Relaxed surfaces of Zr4N (Cmce)

Miller indices refer to the conventional cell with roughly a = 6.5 Å, b = 11.5 Å, c = 5.3 Å. A slab's termination, or an adsorbate's site, needn't be the most stable one. Unless it was free, the lattice is the bulk crystal's, which may come from another functional.

A (010) slab (4 N and 16 Zr atoms), relaxed in r2SCAN:
20
Lattice="5.2594 0 0 0 6.465 0 0 0 24.5734" pbc="T T F"
Zr 1.202 0 7.59
Zr 1.427 3.233 7.59
Zr 3.945 1.616 8.607
Zr 3.945 4.849 8.607
N 0.013 0 9.396
N 2.617 3.233 9.396
Zr 1.315 1.616 10.26
Zr 1.315 4.849 10.26
Zr 4.058 0 11.328
Zr 3.831 3.233 11.328
Zr 1.428 0 13.245
Zr 1.201 3.233 13.245
Zr 3.945 1.616 14.313
Zr 3.945 4.849 14.313
N 2.643 0 15.177
N 5.246 3.233 15.177
Zr 1.315 1.616 15.966
Zr 1.315 4.849 15.966
Zr 3.832 0 16.984
Zr 4.057 3.233 16.984

A (010) slab with H added as an adsorbate (1 H, 4 N and 16 Zr atoms), relaxed in r2SCAN with the first 12 atoms held:
21
Lattice="5.2594 0 0 0 6.465 0 0 0 24.5734" pbc="T T F"
Zr 1.202 0 6.34
Zr 1.427 3.233 6.34
Zr 3.945 1.616 7.357
Zr 3.945 4.849 7.357
N 0.013 0 8.146
N 2.617 3.233 8.146
Zr 1.315 1.616 9.01
Zr 1.315 4.849 9.01
Zr 4.058 0 10.078
Zr 3.831 3.233 10.078
Zr 1.428 0 11.995
Zr 1.201 3.233 11.995
Zr 3.93 4.845 13.041
Zr 3.974 1.609 13.076
N 2.635 0 13.935
N 5.246 3.25 13.921
Zr 1.34 1.634 14.695
Zr 1.312 4.842 14.762
Zr 4.008 3.299 15.714
Zr 3.848 6.455 15.73
H 2.711 4.854 16.403

A (010) slab with H added as an adsorbate (1 H, 4 N and 16 Zr atoms), relaxed in r2SCAN with the first 12 atoms held:
21
Lattice="5.2594 0 0 0 6.465 0 0 0 24.5734" pbc="T T F"
Zr 1.202 0 6.34
Zr 1.427 3.233 6.34
Zr 3.945 1.616 7.357
Zr 3.945 4.849 7.357
N 0.013 0 8.146
N 2.617 3.233 8.146
Zr 1.315 1.616 9.01
Zr 1.315 4.849 9.01
Zr 4.058 0 10.078
Zr 3.831 3.233 10.078
Zr 1.428 0 11.995
Zr 1.201 3.233 11.995
Zr 3.945 1.616 13.068
Zr 3.945 4.849 13.096
N 5.242 3.245 13.941
N 2.647 6.452 13.941
Zr 1.315 1.616 14.664
Zr 1.315 4.849 14.698
Zr 3.832 0.103 15.788
Zr 4.057 3.13 15.788
H 3.945 1.616 17.143

A (010) slab with H added as an adsorbate (1 H, 4 N and 16 Zr atoms), relaxed in r2SCAN with the first 12 atoms held:
21
Lattice="5.2594 0 0 0 6.465 0 0 0 24.5734" pbc="T T F"
Zr 1.202 0 6.34
Zr 1.427 3.233 6.34
Zr 3.945 1.616 7.357
Zr 3.945 4.849 7.357
N 0.013 0 8.146
N 2.617 3.233 8.146
Zr 1.315 1.616 9.01
Zr 1.315 4.849 9.01
Zr 4.058 0 10.078
Zr 3.831 3.233 10.078
Zr 1.428 0 11.995
Zr 1.201 3.233 11.995
Zr 3.936 1.617 13.052
Zr 3.936 4.848 13.052
N 2.627 0 13.946
N 5.231 3.233 13.871
Zr 1.329 1.637 14.749
Zr 1.329 4.828 14.749
Zr 3.902 0 15.696
Zr 4.139 3.233 15.735
H 0.987 3.233 16.158

A (010) slab with OH added as an adsorbate (1 H, 4 N, 1 O and 16 Zr atoms), relaxed in r2SCAN with the first 12 atoms held:
22
Lattice="5.2594 0 0 0 6.465 0 0 0 24.5734" pbc="T T F"
Zr 1.202 0 6.34
Zr 1.427 3.233 6.34
Zr 3.945 1.616 7.357
Zr 3.945 4.849 7.357
N 0.013 0 8.146
N 2.617 3.233 8.146
Zr 1.315 1.616 9.01
Zr 1.315 4.849 9.01
Zr 4.058 0 10.078
Zr 3.831 3.233 10.078
Zr 1.428 0 11.995
Zr 1.201 3.233 11.995
Zr 3.922 1.639 13.082
Zr 3.983 4.87 13.104
N 5.241 3.247 13.949
N 2.654 6.449 13.944
Zr 1.291 1.603 14.634
Zr 1.36 4.826 14.715
Zr 3.824 0.078 15.803
Zr 4.079 3.158 15.813
O 3.73 1.631 17.333
H 2.927 1.696 17.866

A (010) slab with OH added as an adsorbate (1 H, 4 N, 1 O and 16 Zr atoms), relaxed in r2SCAN with the first 12 atoms held:
22
Lattice="5.2594 0 0 0 6.465 0 0 0 24.5734" pbc="T T F"
Zr 1.202 0 6.34
Zr 1.427 3.233 6.34
Zr 3.945 1.616 7.357
Zr 3.945 4.849 7.357
N 0.013 0 8.146
N 2.617 3.233 8.146
Zr 1.315 1.616 9.01
Zr 1.315 4.849 9.01
Zr 4.058 0 10.078
Zr 3.831 3.233 10.078
Zr 1.428 0 11.995
Zr 1.201 3.233 11.995
Zr 3.972 1.613 13.07
Zr 3.927 4.839 13.055
N 2.639 0.002 13.934
N 5.251 3.258 13.924
Zr 1.332 1.63 14.686
Zr 1.316 4.829 14.762
Zr 3.842 0.008 15.727
Zr 4.005 3.273 15.732
O 2.916 4.841 16.833
H 2.284 4.795 17.559

A (010) slab with N added as an adsorbate (5 N and 16 Zr atoms), relaxed in r2SCAN with the first 12 atoms held:
21
Lattice="5.2594 0 0 0 6.465 0 0 0 24.5734" pbc="T T F"
Zr 1.202 0 6.34
Zr 1.427 3.233 6.34
Zr 3.945 1.616 7.357
Zr 3.945 4.849 7.357
N 0.013 0 8.146
N 2.617 3.233 8.146
Zr 1.315 1.616 9.01
Zr 1.315 4.849 9.01
Zr 4.058 0 10.078
Zr 3.831 3.233 10.078
Zr 1.428 0 11.995
Zr 1.201 3.233 11.995
Zr 3.957 4.827 13.003
Zr 3.966 1.605 13.064
N 5.246 3.243 13.938
N 2.642 6.439 13.935
Zr 1.325 1.653 14.64
Zr 1.282 4.864 14.843
Zr 3.81 6.417 15.744
Zr 4.012 3.238 15.827
N 2.809 4.763 16.325
